Relaxed structures from a DFT study of interstitial F at the threading edge (a-type) dislocation in GaN (P63mc)

They can include metastable forms and reference structures, such as a clean host or a free molecule. Learned potentials proposed many of the starting structures, and made any amorphous part.

The defect in the perfect supercell (FGa336N336, net moment 1 μB), relaxed in r2SCAN:
673
Lattice="17.5099 -19.2996 0 20.6935 19.2996 0 0 0 10.3674" pbc="T T T"
Ga 15.836 -14.624 0.005
Ga 31.831 -3.682 0.001
Ga 1.637 -1.051 0
Ga 36.583 -0.986 0.011
Ga 30.241 -0.921 0
Ga 33.418 -0.925 0.009
Ga 31.835 1.836 0.001
Ga 35.019 1.842 0.017
Ga 19.096 12.845 0.001
Ga 17.499 15.596 0.004
Ga 20.687 15.581 0.006
Ga 23.896 15.573 0
Ga 17.545 -17.893 0.165
F 18.658 -16.438 0.369
N 15.921 -14.716 1.94
N 22.29 -14.694 1.931
N 11.142 -11.947 1.946
N 14.323 -11.942 1.942
N 17.507 -11.923 1.931
N 20.708 -11.914 1.939
N 23.884 -11.936 1.94
N 9.549 -9.191 1.946
N 12.73 -9.185 1.944
N 15.912 -9.176 1.941
N 19.103 -9.174 1.94
N 22.295 -9.17 1.942
N 25.474 -9.182 1.944
N 7.957 -6.435 1.947
N 11.139 -6.43 1.946
N 14.321 -6.425 1.944
N 17.507 -6.423 1.943
N 20.695 -6.422 1.943
N 23.882 -6.422 1.945
N 27.063 -6.429 1.947
N 30.244 -6.436 1.95
N 6.365 -3.68 1.948
N 9.547 -3.674 1.946
N 12.73 -3.672 1.945
N 15.914 -3.67 1.945
N 19.1 -3.67 1.945
N 22.286 -3.67 1.946
N 25.471 -3.671 1.948
N 4.77 -0.924 1.948
N 7.954 -0.918 1.946
N 11.138 -0.917 1.945
N 14.322 -0.916 1.945
N 17.507 -0.916 1.946
N 20.692 -0.916 1.946
N 23.877 -0.916 1.948
N 27.061 -0.918 1.95
N 3.168 1.832 1.949
N 6.36 1.84 1.942
N 9.545 1.839 1.944
N 12.73 1.838 1.945
N 15.914 1.838 1.946
N 19.099 1.838 1.947
N 22.284 1.838 1.948
N 25.468 1.838 1.949
N 7.96 4.599 1.941
N 11.141 4.595 1.944
N 14.324 4.593 1.946
N 17.508 4.592 1.947
N 20.692 4.591 1.948
N 23.877 4.592 1.949
N 27.061 4.592 1.949
N 30.244 4.593 1.95
N 33.428 4.593 1.947
N 15.916 7.347 1.948
N 19.1 7.345 1.949
N 22.285 7.345 1.949
N 25.469 7.346 1.949
N 28.653 7.349 1.948
N 9.553 7.356 1.944
N 12.734 7.35 1.946
N 11.144 10.11 1.946
N 14.325 10.103 1.949
N 23.877 10.099 1.95
N 27.061 10.102 1.948
N 25.471 12.852 1.95
N 19.111 -14.624 1.968
N 28.653 -3.676 1.95
N 31.833 -3.682 1.954
N 1.594 -0.959 1.958
N 36.591 -0.959 1.963
N 30.242 -0.921 1.953
N 33.422 -0.929 1.961
N 28.651 1.837 1.95
N 31.83 1.836 1.954
N 35.007 1.821 1.966
N 17.508 10.099 1.95
N 20.692 10.098 1.95
N 19.098 12.85 1.953
N 22.284 12.85 1.952
N 15.914 12.854 1.952
N 17.502 15.6 1.956
N 20.689 15.598 1.958
N 23.88 15.598 1.952
N 17.442 -17.593 2.077
Ga 17.535 -15.655 2.54
Ga 14.324 -15.634 2.587
Ga 20.687 -15.609 2.562
Ga 12.735 -12.865 2.583
Ga 15.928 -12.857 2.57
Ga 22.288 -12.855 2.572
Ga 19.109 -12.815 2.591
Ga 11.142 -10.108 2.584
Ga 14.325 -10.101 2.582
Ga 17.507 -10.09 2.577
Ga 20.702 -10.084 2.58
Ga 23.88 -10.1 2.581
Ga 27.061 -10.107 2.583
Ga 9.55 -7.352 2.585
Ga 28.651 -7.353 2.587
Ga 12.732 -7.346 2.583
Ga 15.915 -7.341 2.582
Ga 19.101 -7.339 2.581
Ga 22.289 -7.337 2.583
Ga 25.47 -7.347 2.584
Ga 4.782 -4.611 2.59
Ga 7.958 -4.597 2.586
Ga 11.139 -4.591 2.584
Ga 14.322 -4.588 2.583
Ga 17.507 -4.587 2.583
Ga 20.693 -4.586 2.584
Ga 23.878 -4.587 2.585
Ga 27.06 -4.593 2.587
Ga 30.24 -4.6 2.59
Ga 3.194 -1.864 2.594
Ga 35.001 -1.869 2.604
Ga 6.364 -1.839 2.585
Ga 9.546 -1.836 2.584
Ga 12.729 -1.834 2.584
Ga 15.914 -1.833 2.584
Ga 19.099 -1.833 2.584
Ga 22.284 -1.833 2.586
Ga 25.468 -1.835 2.587
Ga 28.649 -1.839 2.59
Ga 31.828 -1.846 2.595
Ga 1.607 0.879 2.631
Ga 4.765 0.922 2.579
Ga 7.951 0.922 2.582
Ga 11.136 0.921 2.583
Ga 14.321 0.921 2.584
Ga 17.506 0.921 2.585
Ga 20.691 0.92 2.586
Ga 23.876 0.92 2.587
Ga 27.059 0.919 2.589
Ga 30.239 0.917 2.592
Ga 33.411 0.911 2.599
Ga 6.364 3.68 2.575
Ga 9.548 3.677 2.582
Ga 12.731 3.676 2.584
Ga 15.915 3.675 2.585
Ga 19.099 3.674 2.586
Ga 22.284 3.674 2.587
Ga 25.468 3.675 2.588
Ga 28.652 3.675 2.589
Ga 31.835 3.675 2.59
Ga 7.96 6.437 2.58
Ga 11.141 6.433 2.583
Ga 14.323 6.43 2.586
Ga 17.507 6.428 2.587
Ga 20.692 6.428 2.587
Ga 23.877 6.428 2.588
Ga 27.061 6.43 2.587
Ga 30.245 6.432 2.587
Ga 12.732 9.187 2.586
Ga 15.915 9.183 2.588
Ga 19.1 9.181 2.589
Ga 22.285 9.181 2.589
Ga 25.47 9.183 2.588
Ga 28.654 9.187 2.586
Ga 14.321 11.939 2.589
Ga 17.505 11.935 2.591
Ga 20.692 11.934 2.591
Ga 23.879 11.935 2.589
Ga 27.064 11.939 2.588
Ga 15.908 14.688 2.594
Ga 19.096 14.684 2.596
Ga 22.286 14.686 2.593
Ga 20.687 17.436 2.599
Ga 36.546 0.858 2.669
N 14.318 -15.634 4.534
N 17.513 -15.631 4.515
N 20.701 -15.625 4.519
N 12.734 -12.867 4.536
N 15.919 -12.855 4.518
N 22.288 -12.856 4.525
N 19.104 -12.833 4.537
N 11.142 -10.109 4.537
N 14.324 -10.101 4.534
N 17.508 -10.094 4.531
N 20.697 -10.089 4.532
N 23.879 -10.1 4.534
N 27.061 -10.107 4.536
N 9.55 -7.353 4.538
N 28.651 -7.352 4.54
N 12.732 -7.347 4.536
N 15.915 -7.342 4.534
N 19.101 -7.339 4.534
N 22.287 -7.338 4.535
N 25.47 -7.346 4.537
N 4.779 -4.607 4.542
N 7.958 -4.597 4.539
N 11.139 -4.592 4.537
N 14.323 -4.589 4.536
N 17.507 -4.587 4.536
N 20.693 -4.586 4.537
N 23.878 -4.587 4.538
N 27.06 -4.593 4.54
N 30.242 -4.598 4.543
N 3.187 -1.855 4.544
N 6.364 -1.841 4.539
N 9.547 -1.837 4.537
N 12.73 -1.834 4.537
N 15.914 -1.833 4.537
N 19.099 -1.833 4.537
N 22.284 -1.833 4.538
N 25.469 -1.834 4.54
N 28.651 -1.838 4.543
N 31.832 -1.843 4.548
N 4.772 0.916 4.537
N 7.954 0.919 4.535
N 11.138 0.921 4.536
N 14.322 0.921 4.537
N 17.507 0.921 4.538
N 20.692 0.921 4.539
N 23.876 0.921 4.54
N 27.06 0.92 4.542
N 30.242 0.917 4.545
N 6.369 3.677 4.529
N 9.55 3.677 4.535
N 12.732 3.676 4.537
N 15.916 3.675 4.538
N 19.1 3.675 4.539
N 22.285 3.675 4.54
N 25.469 3.675 4.541
N 28.653 3.675 4.542
N 31.835 3.673 4.543
N 7.96 6.437 4.533
N 11.141 6.433 4.536
N 14.324 6.431 4.539
N 17.508 6.43 4.54
N 20.692 6.429 4.54
N 23.877 6.429 4.541
N 27.062 6.43 4.54
N 30.245 6.431 4.539
N 12.732 9.188 4.539
N 15.915 9.185 4.541
N 19.1 9.184 4.542
N 22.285 9.183 4.542
N 25.47 9.184 4.541
N 28.654 9.186 4.539
N 14.323 11.942 4.542
N 17.506 11.938 4.544
N 20.692 11.937 4.544
N 23.877 11.938 4.542
N 27.063 11.94 4.54
N 15.912 14.694 4.547
N 19.096 14.691 4.548
N 22.284 14.691 4.545
N 35.012 -1.853 4.557
N 1.597 0.898 4.573
N 33.421 0.913 4.553
N 36.587 0.895 4.605
N 20.684 17.446 4.55
Ga 15.913 -14.697 5.133
Ga 19.115 -14.686 5.13
Ga 17.508 -17.467 5.171
Ga 22.289 -14.696 5.159
Ga 11.142 -11.946 5.176
Ga 14.325 -11.941 5.168
Ga 17.508 -11.932 5.171
Ga 20.703 -11.928 5.169
Ga 23.879 -11.94 5.169
Ga 9.55 -9.19 5.177
Ga 12.732 -9.185 5.174
Ga 15.916 -9.179 5.171
Ga 19.102 -9.178 5.171
Ga 22.29 -9.177 5.172
Ga 25.471 -9.185 5.174
Ga 7.958 -6.435 5.178
Ga 11.14 -6.43 5.176
Ga 14.323 -6.426 5.174
Ga 17.508 -6.424 5.173
Ga 20.694 -6.424 5.174
Ga 23.88 -6.425 5.176
Ga 27.061 -6.431 5.178
Ga 30.242 -6.436 5.181
Ga 6.366 -3.679 5.178
Ga 9.547 -3.674 5.176
Ga 12.73 -3.672 5.176
Ga 15.915 -3.671 5.175
Ga 19.1 -3.67 5.175
Ga 22.285 -3.67 5.176
Ga 25.469 -3.672 5.178
Ga 28.651 -3.676 5.181
Ga 31.832 -3.682 5.185
Ga 1.593 -0.947 5.186
Ga 4.774 -0.92 5.179
Ga 7.954 -0.918 5.176
Ga 11.138 -0.917 5.176
Ga 14.322 -0.916 5.176
Ga 17.507 -0.916 5.176
Ga 20.692 -0.916 5.177
Ga 23.876 -0.917 5.178
Ga 27.06 -0.918 5.181
Ga 30.241 -0.921 5.184
Ga 33.422 -0.926 5.19
Ga 36.605 -0.945 5.211
Ga 3.187 1.843 5.182
Ga 6.362 1.84 5.173
Ga 9.545 1.839 5.174
Ga 12.729 1.839 5.176
Ga 15.914 1.838 5.177
Ga 19.099 1.838 5.178
Ga 22.284 1.838 5.178
Ga 25.468 1.838 5.18
Ga 28.651 1.837 5.182
Ga 31.831 1.836 5.186
Ga 35.004 1.837 5.205
Ga 7.958 4.598 5.17
Ga 11.14 4.595 5.175
Ga 14.323 4.593 5.177
Ga 17.507 4.592 5.178
Ga 20.692 4.592 5.179
Ga 23.876 4.592 5.179
Ga 27.06 4.593 5.18
Ga 30.243 4.595 5.18
Ga 33.426 4.597 5.178
Ga 12.732 7.35 5.177
Ga 15.915 7.347 5.179
Ga 19.1 7.346 5.179
Ga 22.285 7.346 5.18
Ga 25.469 7.347 5.179
Ga 28.653 7.35 5.178
Ga 9.55 7.354 5.174
Ga 11.142 10.109 5.177
Ga 14.324 10.103 5.18
Ga 17.507 10.1 5.181
Ga 20.692 10.099 5.181
Ga 23.877 10.1 5.18
Ga 27.062 10.103 5.179
Ga 15.914 12.856 5.183
Ga 19.099 12.852 5.184
Ga 22.285 12.853 5.182
Ga 25.471 12.856 5.18
Ga 17.504 15.607 5.189
Ga 20.691 15.605 5.186
Ga 23.88 15.607 5.181
N 17.516 -17.45 7.148
N 15.889 -14.68 7.075
N 19.128 -14.674 7.074
N 22.299 -14.69 7.108
N 11.139 -11.945 7.129
N 14.317 -11.934 7.12
N 17.506 -11.933 7.122
N 20.708 -11.923 7.117
N 23.885 -11.936 7.122
N 9.548 -9.19 7.13
N 12.728 -9.182 7.126
N 15.914 -9.178 7.124
N 19.103 -9.177 7.124
N 22.294 -9.174 7.124
N 25.474 -9.182 7.127
N 7.957 -6.435 7.131
N 11.138 -6.429 7.128
N 14.322 -6.426 7.127
N 17.508 -6.424 7.126
N 20.695 -6.423 7.127
N 23.882 -6.423 7.128
N 27.063 -6.429 7.131
N 30.245 -6.434 7.133
N 6.365 -3.679 7.132
N 9.546 -3.674 7.129
N 12.73 -3.672 7.128
N 15.915 -3.671 7.128
N 19.1 -3.67 7.128
N 22.286 -3.67 7.129
N 25.471 -3.671 7.131
N 28.654 -3.675 7.134
N 31.836 -3.679 7.138
N 1.589 -0.954 7.128
N 4.771 -0.92 7.133
N 7.954 -0.918 7.129
N 11.138 -0.917 7.129
N 14.322 -0.917 7.129
N 17.507 -0.916 7.129
N 20.692 -0.916 7.13
N 23.877 -0.917 7.131
N 27.062 -0.918 7.133
N 30.245 -0.92 7.137
N 33.427 -0.922 7.144
N 3.175 1.84 7.136
N 6.36 1.84 7.127
N 9.545 1.839 7.128
N 12.73 1.838 7.129
N 15.915 1.838 7.13
N 19.099 1.838 7.13
N 22.285 1.838 7.131
N 25.469 1.837 7.133
N 28.654 1.837 7.135
N 31.838 1.836 7.14
N 7.962 4.6 7.123
N 11.142 4.596 7.128
N 14.324 4.593 7.13
N 17.508 4.592 7.131
N 20.692 4.592 7.132
N 23.877 4.592 7.132
N 27.061 4.592 7.133
N 30.243 4.594 7.133
N 33.424 4.597 7.132
N 15.917 7.348 7.131
N 19.1 7.346 7.132
N 22.285 7.345 7.133
N 25.469 7.346 7.132
N 28.652 7.349 7.131
N 9.554 7.356 7.127
N 12.734 7.351 7.13
N 11.144 10.111 7.13
N 14.325 10.105 7.132
N 17.508 10.101 7.134
N 20.692 10.099 7.134
N 23.877 10.099 7.133
N 27.061 10.102 7.131
N 15.916 12.859 7.136
N 19.099 12.853 7.136
N 22.284 12.851 7.135
N 25.47 12.854 7.132
N 17.507 15.613 7.141
N 20.69 15.604 7.139
N 23.878 15.602 7.132
N 36.613 -0.929 7.162
N 35.02 1.839 7.157
Ga 17.513 -15.576 7.653
Ga 20.704 -15.604 7.747
Ga 19.114 -12.84 7.748
Ga 14.328 -15.614 7.766
Ga 12.733 -12.86 7.764
Ga 22.292 -12.854 7.758
Ga 15.912 -12.85 7.754
Ga 11.141 -10.106 7.767
Ga 14.322 -10.096 7.762
Ga 17.509 -10.093 7.763
Ga 20.701 -10.089 7.762
Ga 23.881 -10.099 7.764
Ga 27.061 -10.107 7.767
Ga 9.55 -7.351 7.768
Ga 28.652 -7.352 7.77
Ga 12.731 -7.344 7.766
Ga 15.915 -7.341 7.765
Ga 19.101 -7.34 7.765
Ga 22.289 -7.339 7.765
Ga 25.47 -7.346 7.768
Ga 4.78 -4.609 7.77
Ga 7.958 -4.596 7.769
Ga 11.139 -4.591 7.768
Ga 14.323 -4.588 7.767
Ga 17.507 -4.587 7.766
Ga 20.693 -4.587 7.767
Ga 23.878 -4.587 7.769
Ga 27.061 -4.593 7.771
Ga 30.242 -4.598 7.774
Ga 3.191 -1.86 7.768
Ga 35.013 -1.85 7.779
Ga 6.364 -1.839 7.77
Ga 9.546 -1.835 7.768
Ga 12.73 -1.834 7.767
Ga 15.914 -1.834 7.768
Ga 19.099 -1.833 7.768
Ga 22.284 -1.834 7.769
Ga 25.469 -1.835 7.771
Ga 28.651 -1.838 7.773
Ga 31.833 -1.842 7.777
Ga 1.595 0.886 7.761
Ga 4.768 0.922 7.776
Ga 7.952 0.922 7.767
Ga 11.137 0.921 7.767
Ga 14.322 0.921 7.768
Ga 17.507 0.92 7.769
Ga 20.692 0.92 7.769
Ga 23.876 0.92 7.771
Ga 27.06 0.919 7.772
Ga 30.244 0.918 7.775
Ga 33.426 0.916 7.785
Ga 36.62 0.921 7.772
Ga 6.369 3.682 7.76
Ga 9.549 3.678 7.765
Ga 12.732 3.676 7.768
Ga 15.915 3.675 7.769
Ga 19.099 3.674 7.77
Ga 22.284 3.674 7.771
Ga 25.468 3.675 7.771
Ga 28.652 3.675 7.772
Ga 31.834 3.676 7.772
Ga 7.961 6.437 7.763
Ga 11.142 6.433 7.767
Ga 14.324 6.43 7.769
Ga 17.507 6.429 7.771
Ga 20.692 6.428 7.771
Ga 23.877 6.429 7.771
Ga 27.061 6.43 7.771
Ga 30.244 6.433 7.769
Ga 12.732 9.188 7.769
Ga 15.915 9.184 7.771
Ga 19.099 9.182 7.772
Ga 22.285 9.182 7.772
Ga 25.47 9.184 7.771
Ga 28.653 9.187 7.769
Ga 14.323 11.941 7.772
Ga 17.506 11.936 7.774
Ga 20.692 11.935 7.774
Ga 23.878 11.936 7.772
Ga 27.063 11.94 7.77
Ga 15.913 14.695 7.776
Ga 19.098 14.688 7.777
Ga 22.286 14.688 7.775
Ga 20.695 17.438 7.785
N 17.449 -15.081 9.494
N 14.311 -15.623 9.725
N 20.742 -15.575 9.682
N 12.728 -12.861 9.72
N 15.888 -12.794 9.71
N 22.303 -12.838 9.712
N 19.142 -12.75 9.697
N 11.14 -10.106 9.721
N 14.314 -10.079 9.715
N 17.507 -10.074 9.714
N 20.711 -10.059 9.713
N 23.885 -10.093 9.717
N 27.063 -10.105 9.72
N 9.55 -7.352 9.722
N 28.652 -7.351 9.723
N 12.729 -7.339 9.719
N 15.914 -7.334 9.717
N 19.102 -7.331 9.717
N 22.292 -7.327 9.718
N 25.472 -7.343 9.721
N 4.791 -4.625 9.722
N 7.959 -4.598 9.722
N 11.139 -4.59 9.721
N 14.322 -4.585 9.72
N 17.507 -4.583 9.719
N 20.693 -4.582 9.72
N 23.879 -4.583 9.721
N 27.061 -4.591 9.724
N 30.241 -4.597 9.727
N 3.225 -1.909 9.719
N 34.999 -1.863 9.732
N 6.368 -1.841 9.723
N 9.547 -1.836 9.721
N 12.73 -1.833 9.72
N 15.915 -1.832 9.72
N 19.1 -1.831 9.721
N 22.285 -1.831 9.722
N 25.469 -1.833 9.724
N 28.651 -1.838 9.726
N 31.832 -1.843 9.731
N 1.633 0.73 9.69
N 4.758 0.923 9.727
N 7.951 0.921 9.72
N 11.137 0.921 9.72
N 14.322 0.921 9.721
N 17.507 0.922 9.722
N 20.692 0.922 9.723
N 23.877 0.921 9.724
N 27.061 0.92 9.725
N 30.245 0.917 9.728
N 33.434 0.915 9.739
N 36.603 0.893 9.736
N 6.385 3.68 9.712
N 9.555 3.677 9.718
N 12.734 3.676 9.72
N 15.916 3.675 9.722
N 19.1 3.675 9.723
N 22.285 3.675 9.724
N 25.468 3.675 9.724
N 28.651 3.674 9.725
N 31.83 3.673 9.725
N 7.966 6.439 9.716
N 11.144 6.433 9.72
N 14.325 6.431 9.722
N 17.508 6.429 9.723
N 20.692 6.429 9.724
N 23.877 6.429 9.724
N 27.061 6.429 9.724
N 30.243 6.431 9.723
N 12.733 9.188 9.722
N 15.915 9.184 9.724
N 19.099 9.182 9.725
N 22.285 9.182 9.725
N 25.47 9.182 9.724
N 28.654 9.185 9.722
N 14.322 11.941 9.725
N 17.504 11.935 9.727
N 20.691 11.933 9.727
N 23.879 11.933 9.726
N 27.067 11.934 9.723
N 15.908 14.691 9.729
N 19.091 14.681 9.73
N 22.286 14.681 9.729
N 20.681 17.416 9.741
Ga 22.312 -14.684 10.34
Ga 19.166 -14.576 10.346
Ga 17.514 -11.911 10.344
Ga 3.132 1.859 10.349
Ga 11.136 -11.943 10.36
Ga 14.3 -11.906 10.358
Ga 20.729 -11.887 10.353
Ga 23.891 -11.931 10.354
Ga 9.548 -9.189 10.36
Ga 12.724 -9.173 10.359
Ga 15.913 -9.17 10.355
Ga 19.106 -9.168 10.354
Ga 22.301 -9.161 10.357
Ga 25.475 -9.181 10.358
Ga 7.959 -6.435 10.361
Ga 11.138 -6.426 10.36
Ga 14.321 -6.422 10.358
Ga 17.508 -6.42 10.357
Ga 20.695 -6.419 10.357
Ga 23.883 -6.419 10.359
Ga 27.063 -6.429 10.362
Ga 30.242 -6.436 10.364
Ga 6.368 -3.68 10.361
Ga 9.547 -3.673 10.36
Ga 12.73 -3.67 10.359
Ga 15.915 -3.669 10.359
Ga 19.1 -3.668 10.359
Ga 22.286 -3.668 10.36
Ga 25.471 -3.67 10.362
Ga 28.651 -3.676 10.365
Ga 4.775 -0.918 10.361
Ga 7.955 -0.916 10.359
Ga 11.138 -0.916 10.359
Ga 14.322 -0.916 10.359
Ga 17.507 -0.915 10.36
Ga 20.692 -0.916 10.361
Ga 23.877 -0.916 10.362
Ga 27.06 -0.917 10.364
Ga 6.354 1.842 10.355
Ga 9.544 1.84 10.357
Ga 12.729 1.839 10.359
Ga 15.914 1.838 10.36
Ga 19.099 1.838 10.361
Ga 22.284 1.838 10.362
Ga 25.468 1.838 10.363
Ga 28.652 1.837 10.365
Ga 7.967 4.599 10.355
Ga 11.143 4.595 10.359
Ga 14.324 4.593 10.36
Ga 17.508 4.592 10.362
Ga 20.692 4.591 10.362
Ga 23.876 4.592 10.363
Ga 27.059 4.593 10.363
Ga 30.24 4.594 10.364
Ga 33.411 4.601 10.361
Ga 12.734 7.35 10.36
Ga 15.916 7.346 10.362
Ga 19.1 7.345 10.363
Ga 22.284 7.345 10.363
Ga 25.469 7.346 10.363
Ga 28.652 7.349 10.362
Ga 9.554 7.356 10.358
Ga 11.143 10.11 10.361
Ga 14.324 10.103 10.363
Ga 17.506 10.098 10.365
Ga 20.692 10.096 10.365
Ga 23.878 10.097 10.364
Ga 27.063 10.1 10.363
Ga 22.285 12.844 10.366
Ga 25.476 12.845 10.364
Ga 15.912 12.853 10.366
